Relaxed crystal structures

CoCdGe (P4/nmm), relaxed in r2SCAN:
{"group": "P4/nmm", "origin": 2, "cell": {"a": 4.026, "c": 5.962}, "sites": [["Co", "2a", 0.75, 0.25, 0], ["Ge", "2c", 0.25, 0.25, 0.2154], ["Cd", "2c", 0.25, 0.25, 0.6743]]}

Mg2Co2SnGe (P4/nmm), relaxed in r2SCAN:
{"group": "P4/nmm", "origin": 2, "cell": {"a": 4.107, "c": 12.091}, "sites": [["Co", "4f", 0.75, 0.25, 0.2371], ["Ge", "2c", 0.25, 0.25, 0.8626], ["Mg", "2c", 0.25, 0.25, 0.0919], ["Sn", "2c", 0.25, 0.25, 0.3661], ["Mg", "2c", 0.25, 0.25, 0.6114]]}

Mg3Co4ZnSnGe3 (P4/nmm), relaxed in r2SCAN:
{"group": "P4/nmm", "origin": 2, "cell": {"a": 3.928, "c": 24.075}, "sites": [["Co", "4f", 0.75, 0.25, 0.1246], ["Co", "4f", 0.75, 0.25, 0.3742], ["Ge", "2c", 0.25, 0.25, 0.9306], ["Ge", "2c", 0.25, 0.25, 0.1798], ["Ge", "2c", 0.25, 0.25, 0.6819], ["Sn", "2c", 0.25, 0.25, 0.4455], ["Mg", "2c", 0.25, 0.25, 0.0461], ["Mg", "2c", 0.25, 0.25, 0.2972], ["Mg", "2c", 0.25, 0.25, 0.7964], ["Zn", "2c", 0.25, 0.25, 0.5596]]}

Mg3Co4ZnGe3Sb (P4/nmm), relaxed in r2SCAN:
{"group": "P4/nmm", "origin": 2, "cell": {"a": 3.983, "c": 23.796}, "sites": [["Co", "4f", 0.75, 0.25, 0.1245], ["Co", "4f", 0.75, 0.25, 0.3763], ["Ge", "2c", 0.25, 0.25, 0.9302], ["Ge", "2c", 0.25, 0.25, 0.1792], ["Ge", "2c", 0.25, 0.25, 0.6814], ["Sb", "2c", 0.25, 0.25, 0.4439], ["Mg", "2c", 0.25, 0.25, 0.0466], ["Mg", "2c", 0.25, 0.25, 0.2981], ["Mg", "2c", 0.25, 0.25, 0.7966], ["Zn", "2c", 0.25, 0.25, 0.5586]]}

Mg3Co4GaSnGe3 (P4/nmm), relaxed in r2SCAN:
{"group": "P4/nmm", "origin": 2, "cell": {"a": 3.999, "c": 23.713}, "sites": [["Co", "4f", 0.75, 0.25, 0.1245], ["Co", "4f", 0.75, 0.25, 0.3766], ["Ge", "2c", 0.25, 0.25, 0.9301], ["Ge", "2c", 0.25, 0.25, 0.179], ["Ge", "2c", 0.25, 0.25, 0.6824], ["Sn", "2c", 0.25, 0.25, 0.4466], ["Mg", "2c", 0.25, 0.25, 0.0467], ["Mg", "2c", 0.25, 0.25, 0.2993], ["Mg", "2c", 0.25, 0.25, 0.7971], ["Ga", "2c", 0.25, 0.25, 0.5616]]}

Co3Ga2Ge2 (R-3m), relaxed in r2SCAN:
{"group": "R-3m", "cell": {"a": 4.023, "c": 19.179}, "sites": [["Co", "3a", 0, 0, 0], ["Ge", "6c", 0, 0, 0.1274], ["Co", "6c", 0, 0, 0.2508], ["Ga", "6c", 0, 0, 0.3788]]}

Co2ZnGe2 (P-3m1), relaxed in r2SCAN:
{"group": "P-3m1", "cell": {"a": 4.01, "c": 4.739}, "sites": [["Zn", "1a", 0, 0, 0], ["Co", "2d", "1/3", "2/3", 0.164], ["Ge", "2d", "1/3", "2/3", 0.6605]]}

Co4GaGe5 (P-3m1), relaxed in r2SCAN:
{"group": "P-3m1", "cell": {"a": 4.052, "c": 9.478}, "sites": [["Ga", "1a", 0, 0, 0], ["Ge", "1b", 0, 0, 0.5], ["Co", "2d", "1/3", "2/3", 0.077], ["Co", "2d", "1/3", "2/3", 0.5739], ["Ge", "2d", "1/3", "2/3", 0.3224], ["Ge", "2d", "1/3", "2/3", 0.8275]]}

Co8Ga7Ge5 (P1), relaxed in r2SCAN:
{"group": "P1", "cell": {"a": 5.493, "b": 5.452, "c": 8.976, "alpha": 91.05, "beta": 89.92, "gamma": 90.03}, "sites": [["Co", "1a", 0, 0, 0], ["Co", "1a", 0.0089, -0.0035, 0.5023], ["Co", "1a", -0.0014, 0.4984, 0.1227], ["Co", "1a", 0.0083, 0.5067, 0.6164], ["Co", "1a", 0.4962, 0.4932, 0.2472], ["Co", "1a", 0.516, 0.5031, 0.748], ["Co", "1a", 0.4938, -0.0095, 0.3859], ["Co", "1a", 0.5214, -0.0038, 0.8759], ["Ge", "1a", 0.3445, 0.2363, 0.5784], ["Ge", "1a", 0.6636, 0.7788, 0.5826], ["Ge", "1a", 0.2005, 0.6541, 0.3968], ["Ga", "1a", 0.7849, 0.3351, 0.4074], ["Ga", "1a", 0.3492, 0.7686, 0.0741], ["Ge", "1a", 0.6632, 0.2295, 0.0765], ["Ga", "1a", 0.2341, 0.3358, 0.9147], ["Ge", "1a", 0.805, 0.6553, 0.9069], ["Ga", "1a", 0.1846, 0.1646, 0.2412], ["Ga", "1a", 0.8095, 0.8275, 0.2437], ["Ga", "1a", 0.1927, 0.8287, 0.7483], ["Ga", "1a", 0.8348, 0.1777, 0.7434]]}

Co8Ga7Ge5 (P3m1), relaxed in r2SCAN:
{"group": "P3m1", "cell": {"a": 7.998, "c": 4.794}, "sites": [["Ga", "1a", 0, 0, 0], ["Ga", "3d", 0.4989, 0.5011, 0.0174], ["Co", "1c", "2/3", "1/3", 0.1836], ["Co", "3d", 0.1657, 0.8343, 0.1717], ["Ge", "1c", "2/3", "1/3", 0.6742], ["Ga", "3d", 0.1676, 0.8324, 0.6696], ["Co", "1b", "1/3", "2/3", 0.8776], ["Co", "3d", 0.8296, 0.1704, 0.8723], ["Ge", "1b", "1/3", "2/3", 0.3781], ["Ge", "3d", 0.837, 0.163, 0.3745]]}

Co8Ga7Ge5 (P3m1), relaxed in r2SCAN:
{"group": "P3m1", "cell": {"a": 3.965, "c": 19.492}, "sites": [["Co", "1a", 0, 0, 0], ["Co", "1a", 0, 0, 0.2456], ["Co", "1a", 0, 0, 0.4952], ["Co", "1a", 0, 0, 0.7485], ["Co", "1b", "1/3", "2/3", 0.0703], ["Co", "1b", "1/3", "2/3", 0.3194], ["Co", "1b", "1/3", "2/3", 0.5652], ["Co", "1b", "1/3", "2/3", 0.8175], ["Ga", "1a", 0, 0, 0.1242], ["Ga", "1a", 0, 0, 0.3707], ["Ga", "1a", 0, 0, 0.624], ["Ga", "1a", 0, 0, 0.875], ["Ga", "1b", "1/3", "2/3", 0.6912], ["Ga", "1b", "1/3", "2/3", 0.9423], ["Ga", "1c", "2/3", "1/3", 0.2862], ["Ge", "1b", "1/3", "2/3", 0.1951], ["Ge", "1b", "1/3", "2/3", 0.4412], ["Ge", "1c", "2/3", "1/3", 0.033], ["Ge", "1c", "2/3", "1/3", 0.5367], ["Ge", "1c", "2/3", "1/3", 0.7832]]}
